Relaxed point defects in ZnSnAsP (I212121)

Each is one defect in a periodic cell, named by the atoms that it adds and removes. Nearby atoms may have rearranged, and its site needn't be the most stable one. Unless it was free, the lattice is the bulk crystal's, which may come from another functional.

One interstitial Zn atom (As32P32Sn32Zn33, charge +2), loosely relaxed in r2SCAN:
129
Lattice="-11.4738 11.5318 0 -11.4738 -11.5318 0 -11.4738 0 11.5572" pbc="T T T"
P -18.65 -2.98 0.005
P -12.909 -2.979 0.005
P -7.156 -2.977 -0.001
P -18.649 2.787 0.012
P -7.186 2.81 0
Zn -11.452 -10.056 1.324
Zn -5.799 -4.374 1.325
Zn -17.199 -4.314 1.335
Zn -11.477 -4.327 1.338
Zn -17.23 1.409 1.33
Zn -5.749 1.484 1.34
Zn -11.409 7.264 1.328
Sn -14.342 -7.194 1.422
Sn -8.613 -7.197 1.426
Sn -8.613 -1.455 1.426
Sn -20.081 -1.445 1.422
Sn -14.348 -1.448 1.425
Sn -2.844 -1.252 1.417
Zn -11.458 1.412 1.352
Sn -14.382 4.144 1.428
Sn -8.606 4.348 1.427
Zn -14.33 7.204 1.401
As -15.945 -8.631 2.882
As -18.471 -5.753 2.881
As -12.737 -5.764 2.887
As -21.686 -2.863 2.906
As -15.947 -2.88 2.887
As -10.213 -2.887 2.883
As -18.491 -0.009 2.893
As -12.741 -0.013 2.888
As -7.001 0.005 2.86
As -24.168 0.069 2.925
As -15.999 2.82 2.934
As -21.674 2.893 2.888
As -10.2 2.882 2.867
As -18.478 5.754 2.907
As -12.815 5.762 2.866
As -15.857 8.646 2.85
Sn -20.073 -4.32 4.342
Sn -14.345 -4.323 4.336
Sn -8.621 -4.324 4.344
Sn -20.088 1.441 4.348
Sn -8.601 1.442 4.343
Sn -14.344 -10.048 4.359
Zn -17.207 -7.195 4.428
Zn -17.207 -1.447 4.432
Zn -11.468 -1.448 4.433
Sn -14.347 1.407 4.36
Zn -22.946 4.331 4.43
Zn -17.257 10.132 4.449
Zn -22.944 -1.43 4.451
Zn -17.226 4.317 4.454
Zn -11.417 4.277 4.457
Sn -14.349 7.202 4.501
P -18.641 -8.55 5.76
P -15.775 -5.854 5.777
P -21.518 -5.847 5.771
P -24.352 -2.773 5.818
P -18.652 -2.778 5.768
P -12.91 -2.789 5.765
P -27.229 -0.105 5.761
P -21.519 -0.086 5.792
P -15.787 -0.108 5.795
P -10.035 -0.095 5.771
P -24.377 3 5.784
P -18.656 2.971 5.782
P -12.927 2.987 5.758
P -15.813 5.647 5.833
P -21.513 5.667 5.781
P -18.637 8.731 5.758
Zn -20.091 -7.22 7.102
Zn -14.343 -7.188 7.115
Zn -14.335 -1.451 7.109
Zn -25.823 -1.433 7.14
Zn -20.077 -1.433 7.117
Zn -8.581 -1.424 7.101
Zn -20.087 4.322 7.123
Zn -14.332 4.316 7.144
Sn -17.21 -10.103 7.177
Sn -22.93 -4.331 7.239
Sn -17.219 -4.323 7.186
Sn -11.476 -4.321 7.189
Sn -17.22 1.438 7.21
Sn -22.955 1.45 7.212
Sn -11.469 1.456 7.181
Sn -17.236 7.216 7.241
As -18.838 -5.747 8.644
As -13.083 0.017 8.641
As -27.075 2.872 8.641
As -21.319 8.638 8.64
As -21.351 -8.644 8.661
As -24.55 -5.764 8.673
As -27.085 -2.881 8.674
As -21.332 -2.87 8.674
As -15.63 -2.869 8.657
As -30.277 0.004 8.658
As -24.545 -0.003 8.665
As -18.829 0.013 8.67
As -21.349 2.882 8.673
As -15.624 2.889 8.666
As -24.539 5.771 8.667
As -18.836 5.76 8.675
Sn -17.279 -7.264 10.046
Sn -11.405 -1.375 10.04
Sn -22.947 -7.199 10.127
Sn -28.693 -1.444 10.128
Sn -22.953 -1.446 10.13
Sn -17.227 -1.427 10.118
Sn -22.954 4.32 10.126
Sn -17.218 4.338 10.13
Zn -25.824 7.22 10.141
Zn -25.813 -4.32 10.217
Zn -20.081 -4.318 10.221
Zn -25.83 1.416 10.195
Zn -20.085 1.448 10.225
Zn -31.539 1.452 10.191
Zn -14.323 1.471 10.192
Zn -20.078 7.21 10.223
P -27.249 -5.664 11.547
P -21.511 -5.663 11.55
P -32.974 0.11 11.547
P -27.255 0.09 11.548
P -15.808 0.157 11.512
P -24.359 2.734 11.538
P -27.244 5.781 11.539
P -21.534 5.867 11.547
P -24.389 8.651 11.547
P -24.379 -8.734 11.556
P -21.509 0.084 11.55

One interstitial Zn atom (As32P32Sn32Zn33), relaxed in r2SCAN:
129
Lattice="-11.4738 11.5318 0 -11.4738 -11.5318 0 -11.4738 0 11.5572" pbc="T T T"
P -12.903 -8.726 0.014
P -15.779 -5.656 0.01
P -10.031 -5.66 0.013
P -18.654 -2.963 0.016
P -12.903 -2.968 0.017
P -7.159 -2.967 0.013
P -15.781 0.102 0.001
P -10.027 0.101 0.007
P -21.471 0.169 0.001
P -18.674 2.758 0.008
P -7.182 2.802 0.021
P -12.927 8.587 0.025
P -15.709 5.913 0.05
Zn -11.437 -10.039 1.35
Zn -17.237 1.428 1.343
Sn -14.343 -7.192 1.44
Sn -8.596 -7.212 1.426
Zn -17.214 -4.306 1.353
Zn -11.467 -4.314 1.355
Zn -5.758 -4.297 1.378
Sn -20.077 -1.404 1.43
Sn -14.346 -1.434 1.434
Sn -8.601 -1.438 1.437
Sn -2.863 -1.295 1.426
Zn -11.461 1.427 1.356
Zn -5.751 1.472 1.365
Sn -14.328 4.227 1.423
Sn -8.613 4.346 1.437
Zn -11.419 7.225 1.361
Zn -14.328 7.239 1.49
As -15.943 -8.63 2.905
As -12.741 -5.753 2.902
As -18.483 -5.748 2.899
As -21.677 -2.85 2.899
As -15.94 -2.875 2.9
As -10.201 -2.874 2.9
As -18.471 -0.002 2.92
As -12.742 0.003 2.902
As -7 0.007 2.9
As -24.177 0.064 2.915
As -21.67 2.918 2.917
As -15.969 2.864 2.901
As -10.213 2.894 2.891
As -12.732 5.738 2.931
As -18.471 5.771 2.898
As -15.911 8.724 2.944
Zn -17.214 -7.189 4.448
Sn -20.081 -4.303 4.36
Sn -14.348 -4.319 4.367
Zn -22.941 -1.419 4.448
Zn -11.468 -1.436 4.447
Sn -14.351 1.442 4.361
Sn -25.813 1.47 4.371
Sn -20.075 1.457 4.361
Sn -8.61 1.453 4.352
Zn -17.206 4.335 4.443
Sn -20.08 7.212 4.358
Zn -17.203 -1.446 4.456
Zn -22.95 4.342 4.455
Zn -11.43 4.296 4.495
Sn -14.328 7.228 4.491
Zn -17.232 10.144 4.498
P -18.644 -8.55 5.771
P -15.78 -5.853 5.802
P -21.508 -5.839 5.799
P -18.64 -2.785 5.793
P -12.904 -2.782 5.782
P -24.343 -2.746 5.84
P -27.235 -0.1 5.783
P -21.505 -0.079 5.796
P -15.773 -0.092 5.799
P -10.039 -0.082 5.788
P -24.38 3 5.798
P -18.637 2.991 5.784
P -12.923 2.985 5.79
P -21.511 5.681 5.795
P -15.8 5.668 5.834
P -18.64 8.746 5.779
Zn -20.063 -7.192 7.118
Zn -14.355 -7.212 7.142
Zn -20.07 -1.43 7.128
Zn -14.322 -1.424 7.129
Zn -8.59 -1.426 7.112
Zn -20.069 4.339 7.127
Sn -17.199 -10.091 7.192
Sn -22.922 -4.311 7.249
Sn -17.228 -4.335 7.234
Sn -11.463 -4.306 7.216
Zn -25.817 -1.423 7.155
Sn -22.946 1.455 7.217
Sn -17.21 1.451 7.215
Sn -11.476 1.453 7.216
Zn -14.335 4.333 7.152
Sn -17.23 7.221 7.243
As -21.344 -8.627 8.661
As -24.541 -5.751 8.687
As -18.81 -5.794 8.685
As -27.088 -2.871 8.688
As -21.314 -2.873 8.698
As -15.615 -2.864 8.661
As -30.278 0.011 8.655
As -24.534 0.006 8.678
As -18.812 0.014 8.676
As -13.061 0.009 8.676
As -27.104 2.864 8.658
As -21.337 2.895 8.672
As -15.617 2.9 8.679
As -24.538 5.768 8.662
As -18.826 5.774 8.695
As -21.325 8.672 8.655
Sn -22.938 -7.194 10.143
Sn -28.698 -1.427 10.138
Sn -22.939 -1.436 10.141
Sn -17.21 -1.426 10.132
Sn -22.951 4.325 10.13
Sn -17.217 4.338 10.149
Zn -25.814 -4.312 10.23
Zn -20.051 -4.342 10.224
Zn -25.827 1.428 10.191
Zn -31.537 1.462 10.188
Zn -20.076 1.454 10.223
Zn -14.319 1.467 10.197
Sn -28.673 4.29 10.165
Zn -25.795 7.232 10.163
Zn -20.088 7.232 10.22
Sn -22.89 10.139 10.153
P -15.806 0.167 11.528
P -24.358 2.735 11.53
P -21.519 5.871 11.549

One interstitial Zn atom (As32P32Sn32Zn33, charge +1, atomic moments summing to 0.6 μB), relaxed in r2SCAN:
129
Lattice="-11.4738 11.5318 0 -11.4738 -11.5318 0 -11.4738 0 11.5572" pbc="T T T"
P -12.902 -8.733 0.005
P -18.651 -2.971 0.007
P -12.905 -2.976 0.008
P -7.159 -2.974 0.005
P -18.668 2.764 0.01
P -7.187 2.805 0.008
Zn -11.447 -10.057 1.334
Zn -17.207 -4.315 1.339
Zn -11.469 -4.323 1.344
Zn -5.771 -4.337 1.346
Zn -17.231 1.415 1.333
Zn -11.429 7.232 1.334
Sn -14.346 -7.201 1.43
Sn -8.604 -7.207 1.423
Sn -20.086 -1.433 1.425
Sn -14.344 -1.442 1.43
Sn -8.605 -1.444 1.432
Sn -2.86 -1.278 1.414
Zn -11.458 1.418 1.352
Zn -5.753 1.473 1.35
Sn -14.358 4.181 1.419
Sn -8.615 4.339 1.433
Zn -14.335 7.218 1.446
As -15.947 -8.638 2.892
As -18.48 -5.754 2.886
As -12.74 -5.762 2.888
As -21.692 -2.869 2.892
As -15.945 -2.881 2.888
As -10.204 -2.883 2.89
As -18.48 -0.013 2.897
As -12.739 -0.004 2.895
As -7 0.004 2.88
As -24.179 0.055 2.913
As -15.982 2.84 2.914
As -21.677 2.903 2.894
As -10.213 2.886 2.879
As -12.776 5.742 2.898
As -18.47 5.761 2.897
As -15.892 8.688 2.898
Sn -20.085 -4.314 4.343
Sn -14.348 -4.323 4.347
Sn -20.085 1.443 4.342
Sn -8.608 1.447 4.342
Sn -20.085 7.204 4.348
Sn -14.344 -10.059 4.361
Zn -17.213 -7.198 4.434
Zn -22.941 -1.429 4.441
Zn -17.206 -1.449 4.439
Zn -11.465 -1.441 4.437
Sn -14.352 1.417 4.359
Zn -22.948 4.335 4.438
Zn -17.215 4.322 4.444
Zn -11.438 4.293 4.47
Sn -14.344 7.213 4.494
Zn -17.24 10.125 4.465
P -18.643 -8.558 5.763
P -15.781 -5.858 5.784
P -21.514 -5.846 5.782
P -24.352 -2.761 5.819
P -18.647 -2.789 5.773
P -12.905 -2.788 5.767
P -27.235 -0.104 5.768
P -21.512 -0.088 5.788
P -15.783 -0.106 5.797
P -10.04 -0.083 5.778
P -24.378 2.996 5.786
P -18.649 2.975 5.774
P -12.928 2.978 5.768
P -21.514 5.673 5.787
P -15.805 5.652 5.829
P -18.643 8.736 5.767
Zn -20.078 -7.212 7.104
Zn -14.353 -7.207 7.123
Zn -25.822 -1.431 7.141
Zn -20.076 -1.441 7.118
Zn -14.328 -1.442 7.117
Zn -8.589 -1.423 7.101
Zn -20.076 4.328 7.12
Zn -14.33 4.321 7.143
Sn -17.208 -10.104 7.187
Sn -22.928 -4.324 7.238
Sn -17.223 -4.332 7.208
Sn -11.474 -4.316 7.204
Sn -22.951 1.447 7.212
Sn -17.215 1.444 7.21
Sn -11.476 1.454 7.2
Sn -17.236 7.213 7.238
As -27.092 2.86 8.645
As -21.321 8.655 8.642
As -21.346 -8.64 8.656
As -24.547 -5.759 8.675
As -18.83 -5.771 8.656
As -27.086 -2.882 8.675
As -21.325 -2.877 8.683
As -15.621 -2.869 8.658
As -30.284 0.004 8.656
As -24.545 -0.002 8.667
As -18.822 0.007 8.665
As -13.076 0.013 8.654
As -21.34 2.887 8.668
As -15.615 2.89 8.669
As -24.544 5.764 8.661
As -18.832 5.765 8.683
Sn -17.258 -7.269 10.088
Sn -22.945 -7.202 10.127
Sn -28.694 -1.435 10.125
Sn -22.947 -1.439 10.131
Sn -17.222 -1.433 10.119
Sn -11.407 -1.376 10.083
Sn -22.953 4.322 10.121
Sn -17.218 4.33 10.132
Zn -25.813 -4.319 10.22
Zn -20.065 -4.332 10.22
Zn -25.83 1.421 10.193
Zn -20.077 1.447 10.217
Zn -31.544 1.451 10.188
Zn -14.32 1.467 10.196
Zn -25.808 7.222 10.155
Zn -20.082 7.222 10.216
P -15.811 0.158 11.515
P -24.358 2.733 11.531
P -21.524 5.865 11.542
P -27.252 -5.665 11.551
P -21.509 -5.667 11.554
P -32.96 0.133 11.551
P -27.254 0.091 11.551
P -21.502 0.091 11.554
P -27.222 5.836 11.554
P -24.392 8.619 11.552
